Relaxed structures from a DFT study of these cases:
- the reaction Hf(HCOO)4* + 4 H* (on O) → Hf vacancy holding 4 H + Hf(HCOO)4(g) at a top Hf atom (originally bonded to 5 O) on bare amorphous HfO2
- the reaction Hf* + 4 HCOOH(g) → Hf vacancy holding 4 H + Hf(HCOO)4(g) at a top Hf atom (originally bonded to 5 O) on bare amorphous HfO2
- a top Hf atom (originally bonded to 5 O) carrying 3 HCOO (the surface has 3 H on its O atoms) on bare amorphous HfO2
- a top Hf atom (originally bonded to 5 O) carrying 4 HCOO (the surface has 4 H on its O atoms) on bare amorphous HfO2
- the reaction Hf(HCOO)3* + HCOOH(g) → Hf(HCOO)4* + H* (on O) at a top Hf atom (originally bonded to 5 O) on bare amorphous HfO2

They can include metastable forms and reference structures, such as a clean host or a free molecule. Learned potentials proposed many of the starting structures, and made any amorphous part.

A slab (C4H14Hf28O67), relaxed in r2SCAN+rVV10 with the first 49 atoms held:
113
Lattice="11.0452 0 0 -0.3012 10.8186 0 0 0 30" pbc="T T F"
H 3.936 6.808 6
O 4.147 7.473 6.655
H 0.503 1.544 7.021
H 2.618 3.776 7.005
O 1.034 0.885 7.479
O 1.971 3.436 7.627
H 6.892 8.544 7.691
O 1.544 9.102 7.87
O 9.528 8.735 8.066
Hf 3.057 7.979 8.209
H 4.377 10.627 8.22
O 2.018 6.307 8.3
O 4.565 9.685 8.312
O 6.901 8.257 8.61
Hf -0.088 9.996 8.559
O 10.165 4.413 8.75
Hf 2.333 1.742 8.914
O 4.261 1.958 8.916
Hf 1.026 4.792 8.981
H 6.879 6.044 8.958
O 9.872 0.572 9.287
O 6.962 5.309 9.578
O 7.571 2.533 9.751
Hf 8.725 8.243 9.782
O 1.72 0.124 9.932
Hf 5.617 9.168 10.042
O 1.548 3.061 10.13
Hf 8.717 4.309 10.109
O 3.958 7.954 10.117
Hf 5.618 2.347 10.356
O 9.403 6.454 10.389
O 10.53 9.066 10.431
O 5.564 0.263 10.567
Hf 8.797 1.012 10.78
O 7.66 9.826 10.836
O 0.983 5.385 10.872
O 5.046 4.194 10.951
O 6.887 7.56 10.973
O 9.74 2.813 11.216
Hf 6.206 5.764 11.69
O 1.466 8.172 11.661
Hf 0.733 10.249 11.7
Hf -0.152 6.857 11.828
Hf 0.517 3.438 11.92
O 7.726 4.499 11.956
O 4.279 2.079 12.061
O 6.846 1.814 12.203
Hf 3.387 7.977 12.179
O 5.192 9.052 12.168
O 9.97 0.213 12.266
O 1.011 1.507 12.367
O 4.205 6.126 12.415
O 10.324 5.007 12.618
O 2.813 10.178 12.564
Hf 5.142 0.299 12.665
O 9.344 8.158 12.688
Hf 7.361 8.709 12.74
Hf 3.984 3.932 12.772
O 2.047 4.123 13.233
O 6.788 6.831 13.437
O 6.669 10.464 13.54
Hf 7.495 3.131 13.592
O 0.445 9.892 13.701
O 5.748 4.283 13.813
O 0.217 6.955 13.869
Hf 10.784 1.071 14.002
O 3.129 8.221 14.229
O 8.83 1.754 14.301
O -0.012 3.154 14.31
O 4.443 0.175 14.588
O 3.785 2.869 14.569
Hf 10.408 5.237 14.614
O 8.388 4.751 14.68
Hf 10.125 8.539 14.674
O 7.963 8.7 14.821
Hf 2.238 10.116 14.758
H 3.329 7.559 14.908
O 1.636 1.158 15.032
Hf 7.987 0.064 15.184
O 6.415 2.025 15.174
Hf 1.904 3.199 15.215
Hf 7.459 6.536 15.276
O 9.655 10.511 15.351
O 9.436 6.822 15.691
Hf 5.16 3.583 15.883
O 0.933 5.069 15.94
O 0.841 8.902 15.882
O 5.842 7.648 16.245
Hf 5.146 0.58 16.416
O 3.337 4.337 16.495
O 6.43 5.135 16.511
O 3.726 7.019 16.533
H 1.02 8.461 16.725
O 3.196 10.175 16.737
O 6.563 10.596 16.774
C 4.794 7.584 16.922
O 1.102 2.574 17.195
O 4.866 2.262 17.311
H 6.15 5.414 17.431
Hf 2.216 5.679 17.381
H 2.718 9.876 17.549
H 4.789 8.063 17.909
O 1.237 7.367 18.156
C 0.914 3.112 18.302
O 1.256 4.287 18.633
O 5.689 5.709 18.935
O 2.054 9.278 18.987
H 0.404 2.523 19.076
O 3.453 5.825 19.089
C 1.488 8.207 19.12
C 4.633 5.732 19.571
H 1.126 7.882 20.109
H 4.678 5.69 20.671

A slab (C4H14Hf28O67), relaxed in r2SCAN+rVV10 with the first 49 atoms held:
113
Lattice="11.0452 0 0 -0.3012 10.8186 0 0 0 30" pbc="T T F"
H 3.936 6.808 6
O 4.147 7.473 6.655
H 0.503 1.544 7.021
H 2.618 3.776 7.005
O 1.034 0.885 7.479
O 1.971 3.436 7.627
H 6.892 8.544 7.691
O 1.544 9.102 7.87
O 9.528 8.735 8.066
Hf 3.057 7.979 8.209
H 4.377 10.627 8.22
O 2.018 6.307 8.3
O 4.565 9.685 8.312
O 6.901 8.257 8.61
Hf -0.088 9.996 8.559
O 10.165 4.413 8.75
Hf 2.333 1.742 8.914
O 4.261 1.958 8.916
Hf 1.026 4.792 8.981
H 6.879 6.044 8.958
O 9.872 0.572 9.287
O 6.962 5.309 9.578
O 7.571 2.533 9.751
Hf 8.725 8.243 9.782
O 1.72 0.124 9.932
Hf 5.617 9.168 10.042
O 1.548 3.061 10.13
Hf 8.717 4.309 10.109
O 3.958 7.954 10.117
Hf 5.618 2.347 10.356
O 9.403 6.454 10.389
O 10.53 9.066 10.431
O 5.564 0.263 10.567
Hf 8.797 1.012 10.78
O 7.66 9.826 10.836
O 0.983 5.385 10.872
O 5.046 4.194 10.951
O 6.887 7.56 10.973
O 9.74 2.813 11.216
Hf 6.206 5.764 11.69
O 1.466 8.172 11.661
Hf 0.733 10.249 11.7
Hf -0.152 6.857 11.828
Hf 0.517 3.438 11.92
O 7.726 4.499 11.956
O 4.279 2.079 12.061
O 6.846 1.814 12.203
Hf 3.387 7.977 12.179
O 5.192 9.052 12.168
O 9.956 0.213 12.265
O 1.001 1.497 12.352
O 4.196 6.127 12.397
O 2.818 10.19 12.552
Hf 5.15 0.299 12.652
O 10.381 5.02 12.654
O 9.344 8.16 12.722
Hf 7.363 8.709 12.742
Hf 4.033 3.922 12.794
O 2.111 4.068 13.214
O 6.776 6.853 13.405
O 6.693 10.48 13.519
Hf 7.497 3.125 13.588
O 0.437 9.902 13.695
O 5.774 4.373 13.827
O 0.25 6.972 13.905
Hf 10.777 1.076 13.993
O 8.826 1.755 14.315
O 0.029 3.145 14.29
O 2.921 8.13 14.251
O 8.402 4.802 14.503
H 2.224 7.499 14.507
O 4.487 0.057 14.568
O 3.89 2.849 14.659
Hf 10.43 5.204 14.695
Hf 10.12 8.538 14.689
Hf 2.231 10.155 14.746
O 7.892 8.679 14.87
O 1.613 1.173 15.011
O 6.413 2.138 15.137
Hf 7.963 0.06 15.186
Hf 1.978 3.214 15.184
Hf 7.494 6.45 15.213
O 9.627 10.503 15.349
O 9.432 6.831 15.683
O 1.064 5.061 15.834
Hf 5.197 3.934 15.931
O 5.355 6.568 15.941
O 0.84 8.985 15.889
Hf 5.14 0.907 16.289
O 3.391 4.621 16.326
C 4.553 7.418 16.44
H 4.848 8.474 16.367
O 6.965 4.911 16.644
O 6.422 10.692 16.715
O 9.721 4.253 16.781
H 7.78 4.388 16.772
H 0.972 8.574 16.761
O 3.094 10.574 16.754
O 3.487 7.166 17.044
O 1.883 2.537 17.309
O 4.958 2.566 17.316
H 2.427 10.767 17.419
Hf 2.067 5.55 17.497
C 10.15 4.361 17.953
O 0.955 7.465 18.012
O 0.197 4.852 18.349
C 2.471 2.825 18.387
O 2.681 3.989 18.806
H 9.494 3.983 18.756
H 2.792 2.003 19.039
C 1.479 7.484 19.17
O 2.286 6.592 19.509
H 1.205 8.287 19.868

A slab (C4H14Hf28O67), relaxed in r2SCAN+rVV10 with the first 49 atoms held:
113
Lattice="11.0452 0 0 -0.3012 10.8186 0 0 0 30" pbc="T T F"
H 3.936 6.808 6
O 4.147 7.473 6.655
H 0.503 1.544 7.021
H 2.618 3.776 7.005
O 1.034 0.885 7.479
O 1.971 3.436 7.627
H 6.892 8.544 7.691
O 1.544 9.102 7.87
O 9.528 8.735 8.066
Hf 3.057 7.979 8.209
H 4.377 10.627 8.22
O 2.018 6.307 8.3
O 4.565 9.685 8.312
O 6.901 8.257 8.61
Hf -0.088 9.996 8.559
O 10.165 4.413 8.75
Hf 2.333 1.742 8.914
O 4.261 1.958 8.916
Hf 1.026 4.792 8.981
H 6.879 6.044 8.958
O 9.872 0.572 9.287
O 6.962 5.309 9.578
O 7.571 2.533 9.751
Hf 8.725 8.243 9.782
O 1.72 0.124 9.932
Hf 5.617 9.168 10.042
O 1.548 3.061 10.13
Hf 8.717 4.309 10.109
O 3.958 7.954 10.117
Hf 5.618 2.347 10.356
O 9.403 6.454 10.389
O 10.53 9.066 10.431
O 5.564 0.263 10.567
Hf 8.797 1.012 10.78
O 7.66 9.826 10.836
O 0.983 5.385 10.872
O 5.046 4.194 10.951
O 6.887 7.56 10.973
O 9.74 2.813 11.216
Hf 6.206 5.764 11.69
O 1.466 8.172 11.661
Hf 0.733 10.249 11.7
Hf -0.152 6.857 11.828
Hf 0.517 3.438 11.92
O 7.726 4.499 11.956
O 4.279 2.079 12.061
O 6.846 1.814 12.203
Hf 3.387 7.977 12.179
O 5.192 9.052 12.168
O 9.96 0.213 12.264
O 1.008 1.497 12.359
O 4.208 6.125 12.411
O 2.811 10.175 12.562
Hf 5.151 0.297 12.657
O 10.37 5.005 12.662
O 9.342 8.169 12.69
Hf 7.362 8.714 12.734
Hf 4.022 3.927 12.785
O 2.097 4.069 13.199
O 6.787 6.846 13.407
O 6.68 10.477 13.528
Hf 7.515 3.145 13.578
O 0.44 9.898 13.692
O 5.773 4.313 13.838
O 0.203 6.964 13.891
Hf 10.782 1.074 13.994
O 3.113 8.219 14.246
O 8.837 1.773 14.298
O 0.028 3.142 14.306
O 4.456 0.143 14.576
O 3.845 2.858 14.626
O 8.384 4.809 14.563
Hf 10.424 5.217 14.706
Hf 10.126 8.542 14.67
Hf 2.232 10.125 14.735
O 7.935 8.699 14.831
O 1.614 1.159 15.027
H 3.26 7.576 14.955
Hf 7.976 0.082 15.178
O 6.441 2.039 15.186
Hf 1.95 3.194 15.164
Hf 7.49 6.543 15.232
O 9.637 10.52 15.346
O 9.437 6.856 15.705
O 1.121 5.062 15.811
Hf 5.213 3.708 15.912
O 0.836 8.973 15.881
O 5.609 7.311 16.04
Hf 5.163 0.704 16.358
O 3.562 4.684 16.383
O 6.773 5.016 16.619
H 0.98 8.564 16.75
O 9.743 4.333 16.831
H 7.593 4.514 16.796
O 3.136 10.372 16.763
O 6.512 10.601 16.75
O 3.551 7.198 16.867
C 4.805 7.154 16.991
O 4.894 2.374 17.324
O 1.853 2.618 17.284
Hf 2.135 5.577 17.457
H 2.514 10.378 17.493
C 10.195 4.478 17.987
H 5.214 6.968 17.997
O 1.136 7.531 18.054
O 0.258 4.969 18.346
C 2.436 2.858 18.375
O 2.697 4.007 18.803
H 9.553 4.139 18.818
H 2.7 2.012 19.02
C 1.73 7.53 19.177
O 2.534 6.619 19.466
H 1.52 8.338 19.892

A slab (C4H14Hf28O67), relaxed in r2SCAN+rVV10 with the first 49 atoms held:
113
Lattice="11.0452 0 0 -0.3012 10.8186 0 0 0 30" pbc="T T F"
H 3.936 6.808 6
O 4.147 7.473 6.655
H 0.503 1.544 7.021
H 2.618 3.776 7.005
O 1.034 0.885 7.479
O 1.971 3.436 7.627
H 6.892 8.544 7.691
O 1.544 9.102 7.87
O 9.528 8.735 8.066
Hf 3.057 7.979 8.209
H 4.377 10.627 8.22
O 2.018 6.307 8.3
O 4.565 9.685 8.312
O 6.901 8.257 8.61
Hf -0.088 9.996 8.559
O 10.165 4.413 8.75
Hf 2.333 1.742 8.914
O 4.261 1.958 8.916
Hf 1.026 4.792 8.981
H 6.879 6.044 8.958
O 9.872 0.572 9.287
O 6.962 5.309 9.578
O 7.571 2.533 9.751
Hf 8.725 8.243 9.782
O 1.72 0.124 9.932
Hf 5.617 9.168 10.042
O 1.548 3.061 10.13
Hf 8.717 4.309 10.109
O 3.958 7.954 10.117
Hf 5.618 2.347 10.356
O 9.403 6.454 10.389
O 10.53 9.066 10.431
O 5.564 0.263 10.567
Hf 8.797 1.012 10.78
O 7.66 9.826 10.836
O 0.983 5.385 10.872
O 5.046 4.194 10.951
O 6.887 7.56 10.973
O 9.74 2.813 11.216
Hf 6.206 5.764 11.69
O 1.466 8.172 11.661
Hf 0.733 10.249 11.7
Hf -0.152 6.857 11.828
Hf 0.517 3.438 11.92
O 7.726 4.499 11.956
O 4.279 2.079 12.061
O 6.846 1.814 12.203
Hf 3.387 7.977 12.179
O 5.192 9.052 12.168
O 9.957 0.213 12.27
O 1.001 1.505 12.353
O 4.207 6.127 12.413
O 10.337 5.009 12.635
O 2.81 10.181 12.559
Hf 5.155 0.303 12.663
O 9.347 8.155 12.69
Hf 7.363 8.708 12.739
Hf 3.985 3.931 12.776
O 2.05 4.12 13.232
O 6.798 6.83 13.435
O 6.676 10.465 13.539
Hf 7.494 3.138 13.597
O 0.436 9.889 13.685
O 5.75 4.291 13.821
O 0.224 6.954 13.884
Hf 10.782 1.075 13.995
O 3.117 8.215 14.223
O 8.824 1.756 14.307
O -0.008 3.15 14.32
O 4.453 0.156 14.583
O 3.792 2.86 14.572
Hf 10.423 5.236 14.644
O 8.397 4.756 14.682
Hf 10.13 8.539 14.669
Hf 2.238 10.123 14.719
O 7.968 8.703 14.822
H 3.287 7.538 14.9
O 1.642 1.152 14.982
Hf 7.998 0.058 15.183
O 6.399 2.032 15.177
Hf 1.911 3.196 15.223
Hf 7.46 6.538 15.278
O 9.662 10.514 15.354
O 9.441 6.832 15.706
Hf 5.143 3.618 15.892
O 0.845 8.952 15.864
O 0.911 5.011 16.017
O 5.805 7.636 16.198
Hf 5.173 0.623 16.389
O 3.332 4.377 16.455
O 6.448 5.138 16.527
O 3.702 6.954 16.485
H 1.091 8.545 16.71
O 3.202 10.198 16.736
O 6.572 10.616 16.778
C 4.756 7.529 16.877
O 1.351 2.398 17.203
O 4.852 2.284 17.315
H 6.187 5.407 17.457
Hf 2.198 5.613 17.504
H 2.684 9.956 17.509
H 4.756 7.978 17.879
O 1.514 7.708 18.083
C 1.506 2.782 18.381
O 0.264 6.025 18.697
C 0.479 7.249 18.687
O 1.854 3.931 18.751
O 5.749 5.687 18.98
O 3.526 5.953 19.095
H 1.318 2.053 19.182
H -0.201 7.951 19.189
C 4.692 5.814 19.6
H 4.723 5.836 20.702

A slab (C4H14Hf28O67), relaxed in r2SCAN+rVV10 with the first 49 atoms held:
113
Lattice="11.0452 0 0 -0.3012 10.8186 0 0 0 30" pbc="T T F"
H 3.936 6.808 6
O 4.147 7.473 6.655
H 0.503 1.544 7.021
H 2.618 3.776 7.005
O 1.034 0.885 7.479
O 1.971 3.436 7.627
H 6.892 8.544 7.691
O 1.544 9.102 7.87
O 9.528 8.735 8.066
Hf 3.057 7.979 8.209
H 4.377 10.627 8.22
O 2.018 6.307 8.3
O 4.565 9.685 8.312
O 6.901 8.257 8.61
Hf -0.088 9.996 8.559
O 10.165 4.413 8.75
Hf 2.333 1.742 8.914
O 4.261 1.958 8.916
Hf 1.026 4.792 8.981
H 6.879 6.044 8.958
O 9.872 0.572 9.287
O 6.962 5.309 9.578
O 7.571 2.533 9.751
Hf 8.725 8.243 9.782
O 1.72 0.124 9.932
Hf 5.617 9.168 10.042
O 1.548 3.061 10.13
Hf 8.717 4.309 10.109
O 3.958 7.954 10.117
Hf 5.618 2.347 10.356
O 9.403 6.454 10.389
O 10.53 9.066 10.431
O 5.564 0.263 10.567
Hf 8.797 1.012 10.78
O 7.66 9.826 10.836
O 0.983 5.385 10.872
O 5.046 4.194 10.951
O 6.887 7.56 10.973
O 9.74 2.813 11.216
Hf 6.206 5.764 11.69
O 1.466 8.172 11.661
Hf 0.733 10.249 11.7
Hf -0.152 6.857 11.828
Hf 0.517 3.438 11.92
O 7.726 4.499 11.956
O 4.279 2.079 12.061
O 6.846 1.814 12.203
Hf 3.387 7.977 12.179
O 5.192 9.052 12.168
O 9.993 0.169 12.222
O 1.031 1.475 12.348
O 4.171 6.124 12.39
O 10.304 5.024 12.58
O 2.84 10.161 12.58
Hf 5.192 0.297 12.662
Hf 3.982 3.943 12.765
O 9.339 8.135 12.763
Hf 7.348 8.737 12.783
O 2.042 4.124 13.212
O 6.745 6.877 13.429
Hf 7.518 3.124 13.571
O 6.67 10.475 13.637
O 5.768 4.357 13.707
O 0.475 9.862 13.702
Hf 10.731 1.032 13.949
O 0.298 6.919 13.871
O -0.054 3.106 14.108
O 8.782 1.68 14.229
O 3.098 8.195 14.294
O 4.404 0.303 14.543
Hf 10.421 5.209 14.583
O 3.789 3.082 14.722
O 8.419 4.739 14.653
H 2.694 7.437 14.733
Hf 10.164 8.509 14.695
Hf 2.257 10.153 14.729
O 7.933 8.658 14.931
O 1.55 1.148 15.027
Hf 1.823 3.133 15.132
O 6.405 2.306 15.203
Hf 7.571 6.522 15.212
O 9.678 10.439 15.3
Hf 8.016 0.092 15.359
O 9.555 6.799 15.696
Hf 5.292 4.02 15.828
O 0.915 8.892 15.921
O 0.717 4.707 15.998
O 3.508 5.227 16.107
Hf 5.062 1.007 16.298
O 6.29 5.672 16.38
O 6.212 10.64 16.643
H 1.131 8.454 16.749
O 3.051 10.642 16.748
O 8.732 1.334 17.032
O 10.614 2.548 17.142
C 3.235 6.02 17.068
O 2.164 2.956 17.249
H 3.897 6.889 17.205
O 4.833 2.751 17.281
H 2.675 0.024 17.4
H 3.115 2.944 17.521
C 9.525 2.1 17.614
O 2.278 5.882 17.844
O 9.588 4.887 17.908
Hf 0.722 4.275 18
H 9.255 2.41 18.631
C 9.826 5.886 18.641
H 9.016 6.573 18.923
O -0.043 6.09 19.053
O -0.002 3.246 19.845
O 2.021 4.072 19.818
C 1.098 3.479 20.431
H 1.238 3.162 21.473

A slab (H10Hf27O59), relaxed in r2SCAN+rVV10 with the first 49 atoms held:
96
Lattice="11.0452 0 0 -0.3012 10.8186 0 0 0 30" pbc="T T F"
H 3.936 6.808 6
O 4.147 7.473 6.655
H 0.503 1.544 7.021
H 2.618 3.776 7.005
O 1.034 0.885 7.479
O 1.971 3.436 7.627
H 6.892 8.544 7.691
O 1.544 9.102 7.87
O 9.528 8.735 8.066
Hf 3.057 7.979 8.209
H 4.377 10.627 8.22
O 2.018 6.307 8.3
O 4.565 9.685 8.312
O 6.901 8.257 8.61
Hf -0.088 9.996 8.559
O 10.165 4.413 8.75
Hf 2.333 1.742 8.914
O 4.261 1.958 8.916
Hf 1.026 4.792 8.981
H 6.879 6.044 8.958
O 9.872 0.572 9.287
O 6.962 5.309 9.578
O 7.571 2.533 9.751
Hf 8.725 8.243 9.782
O 1.72 0.124 9.932
Hf 5.617 9.168 10.042
O 1.548 3.061 10.13
Hf 8.717 4.309 10.109
O 3.958 7.954 10.117
Hf 5.618 2.347 10.356
O 9.403 6.454 10.389
O 10.53 9.066 10.431
O 5.564 0.263 10.567
Hf 8.797 1.012 10.78
O 7.66 9.826 10.836
O 0.983 5.385 10.872
O 5.046 4.194 10.951
O 6.887 7.56 10.973
O 9.74 2.813 11.216
Hf 6.206 5.764 11.69
O 1.466 8.172 11.661
Hf 0.733 10.249 11.7
Hf -0.152 6.857 11.828
Hf 0.517 3.438 11.92
O 7.726 4.499 11.956
O 4.279 2.079 12.061
O 6.846 1.814 12.203
Hf 3.387 7.977 12.179
O 5.192 9.052 12.168
O 9.971 0.193 12.263
O 1.044 1.467 12.36
O 4.169 6.141 12.379
O 10.334 5.044 12.611
O 2.837 10.193 12.587
Hf 5.153 0.297 12.652
Hf 7.363 8.714 12.74
Hf 4.005 3.94 12.752
O 9.36 8.153 12.763
O 2.052 4.162 13.176
O 6.76 6.878 13.414
Hf 7.498 3.132 13.604
O 6.67 10.452 13.574
O 5.769 4.407 13.678
O 0.487 9.913 13.731
O 0.307 6.954 13.898
Hf 10.761 1.051 13.986
O -0.054 3.1 14.05
O 3.128 8.26 14.291
O 8.773 1.67 14.357
O 4.468 0.277 14.57
O 3.827 2.973 14.606
O 8.428 4.724 14.686
Hf 10.455 5.228 14.652
Hf 10.194 8.509 14.709
H 2.88 7.482 14.804
Hf 2.279 10.22 14.763
O 7.938 8.659 14.898
Hf 1.855 3.297 15.034
O 1.558 1.238 15.134
O 6.357 2.399 15.181
Hf 7.558 6.487 15.196
Hf 7.712 10.778 15.232
O 9.691 10.457 15.384
O 9.534 6.816 15.719
Hf 5.134 4.074 15.832
O 3.222 4.899 15.921
O 0.942 8.943 15.939
O 0.674 4.579 15.999
Hf 5.15 1.081 16.299
O 6.207 5.705 16.327
H 2.762 5.451 16.56
O 6.768 0.085 16.735
H 1.193 8.447 16.722
O 3.167 10.629 16.753
O 4.797 2.756 17.26
H 2.578 10.685 17.509

A slab (H10Hf27O59), relaxed in r2SCAN+rVV10 with the first 49 atoms held:
96
Lattice="11.0452 0 0 -0.3012 10.8186 0 0 0 30" pbc="T T F"
H 3.936 6.808 6
O 4.147 7.473 6.655
H 0.503 1.544 7.021
H 2.618 3.776 7.005
O 1.034 0.885 7.479
O 1.971 3.436 7.627
H 6.892 8.544 7.691
O 1.544 9.102 7.87
O 9.528 8.735 8.066
Hf 3.057 7.979 8.209
H 4.377 10.627 8.22
O 2.018 6.307 8.3
O 4.565 9.685 8.312
O 6.901 8.257 8.61
Hf -0.088 9.996 8.559
O 10.165 4.413 8.75
Hf 2.333 1.742 8.914
O 4.261 1.958 8.916
Hf 1.026 4.792 8.981
H 6.879 6.044 8.958
O 9.872 0.572 9.287
O 6.962 5.309 9.578
O 7.571 2.533 9.751
Hf 8.725 8.243 9.782
O 1.72 0.124 9.932
Hf 5.617 9.168 10.042
O 1.548 3.061 10.13
Hf 8.717 4.309 10.109
O 3.958 7.954 10.117
Hf 5.618 2.347 10.356
O 9.403 6.454 10.389
O 10.53 9.066 10.431
O 5.564 0.263 10.567
Hf 8.797 1.012 10.78
O 7.66 9.826 10.836
O 0.983 5.385 10.872
O 5.046 4.194 10.951
O 6.887 7.56 10.973
O 9.74 2.813 11.216
Hf 6.206 5.764 11.69
O 1.466 8.172 11.661
Hf 0.733 10.249 11.7
Hf -0.152 6.857 11.828
Hf 0.517 3.438 11.92
O 7.726 4.499 11.956
O 4.279 2.079 12.061
O 6.846 1.814 12.203
Hf 3.387 7.977 12.179
O 5.192 9.052 12.168
O 9.968 0.172 12.254
O 1.043 1.463 12.396
O 4.16 6.135 12.351
O 10.364 5.042 12.628
O 2.833 10.172 12.593
Hf 5.165 0.296 12.653
Hf 7.364 8.699 12.747
Hf 4.014 3.965 12.753
O 9.363 8.131 12.781
O 2.048 4.106 13.136
O 6.77 6.875 13.419
Hf 7.496 3.144 13.628
O 6.654 10.423 13.61
O 5.773 4.451 13.664
O 0.485 9.884 13.725
O 0.35 6.947 13.88
Hf 10.704 0.994 13.986
O 10.945 3.061 14.063
O 3.239 8.253 14.299
O 8.726 1.616 14.377
O 4.427 0.394 14.538
O 8.534 4.703 14.649
Hf 10.568 5.22 14.645
O 3.783 3.093 14.688
Hf 10.236 8.5 14.725
Hf 2.314 10.157 14.753
Hf 1.814 3.101 14.929
H 3.374 7.464 14.865
O 7.968 8.627 14.928
O 1.492 1.125 15.149
O 6.335 2.539 15.192
Hf 7.671 6.47 15.173
Hf 7.686 10.732 15.275
O 9.689 10.429 15.404
O 3.64 5.686 15.734
O 9.64 6.778 15.727
Hf 5.109 4.314 15.847
O 0.994 4.599 15.882
H 2.692 5.529 15.885
O 0.977 8.892 15.944
Hf 5.102 1.268 16.249
O 6.439 5.703 16.401
H 1.329 8.208 16.522
O 6.702 0.217 16.706
O 3.189 10.681 16.704
O 4.678 2.947 17.21
H 2.64 10.612 17.489

A slab (H10Hf27O59), relaxed in r2SCAN+rVV10 with the first 49 atoms held:
96
Lattice="11.0452 0 0 -0.3012 10.8186 0 0 0 30" pbc="T T F"
H 3.936 6.808 6
O 4.147 7.473 6.655
H 0.503 1.544 7.021
H 2.618 3.776 7.005
O 1.034 0.885 7.479
O 1.971 3.436 7.627
H 6.892 8.544 7.691
O 1.544 9.102 7.87
O 9.528 8.735 8.066
Hf 3.057 7.979 8.209
H 4.377 10.627 8.22
O 2.018 6.307 8.3
O 4.565 9.685 8.312
O 6.901 8.257 8.61
Hf -0.088 9.996 8.559
O 10.165 4.413 8.75
Hf 2.333 1.742 8.914
O 4.261 1.958 8.916
Hf 1.026 4.792 8.981
H 6.879 6.044 8.958
O 9.872 0.572 9.287
O 6.962 5.309 9.578
O 7.571 2.533 9.751
Hf 8.725 8.243 9.782
O 1.72 0.124 9.932
Hf 5.617 9.168 10.042
O 1.548 3.061 10.13
Hf 8.717 4.309 10.109
O 3.958 7.954 10.117
Hf 5.618 2.347 10.356
O 9.403 6.454 10.389
O 10.53 9.066 10.431
O 5.564 0.263 10.567
Hf 8.797 1.012 10.78
O 7.66 9.826 10.836
O 0.983 5.385 10.872
O 5.046 4.194 10.951
O 6.887 7.56 10.973
O 9.74 2.813 11.216
Hf 6.206 5.764 11.69
O 1.466 8.172 11.661
Hf 0.733 10.249 11.7
Hf -0.152 6.857 11.828
Hf 0.517 3.438 11.92
O 7.726 4.499 11.956
O 4.279 2.079 12.061
O 6.846 1.814 12.203
Hf 3.387 7.977 12.179
O 5.192 9.052 12.168
O 9.97 0.169 12.24
O 1.024 1.456 12.347
O 4.182 6.109 12.414
O 10.333 5.032 12.61
O 2.87 10.161 12.58
Hf 5.117 0.286 12.652
O 9.336 8.136 12.746
Hf 4.01 3.977 12.775
Hf 7.352 8.706 12.752
O 2.06 4.017 13.147
O 6.744 6.843 13.424
Hf 7.604 3.1 13.532
O 6.622 10.443 13.585
O 5.841 4.237 13.687
O 0.473 9.881 13.723
O 0.288 6.959 13.874
Hf 10.762 1.007 13.969
O -0.085 3.091 14.103
O 8.819 1.644 14.289
O 3.152 8.252 14.281
O 4.394 0.547 14.551
Hf 10.465 5.253 14.635
O 8.427 4.725 14.696
Hf 10.176 8.526 14.713
O 3.717 3.749 14.921
H 2.962 7.514 14.87
O 7.913 8.654 14.882
Hf 2.29 10.189 14.855
O 1.544 1.184 15.097
Hf 1.767 3.215 15.116
Hf 7.958 0.004 15.228
O 6.552 2.245 15.228
Hf 7.553 6.484 15.211
O 9.639 10.455 15.377
O 9.521 6.811 15.712
Hf 5.481 3.817 15.809
O 0.82 4.73 15.912
O 0.89 8.893 15.926
O 6.235 5.592 16.339
Hf 4.994 0.717 16.446
O 3.17 10.356 16.68
O 6.423 10.671 16.736
H 1.05 8.736 16.859
O 4.743 2.562 17.208
O 2.239 2.951 17.284
H 3.235 2.808 17.443
H 1.953 3.75 17.74
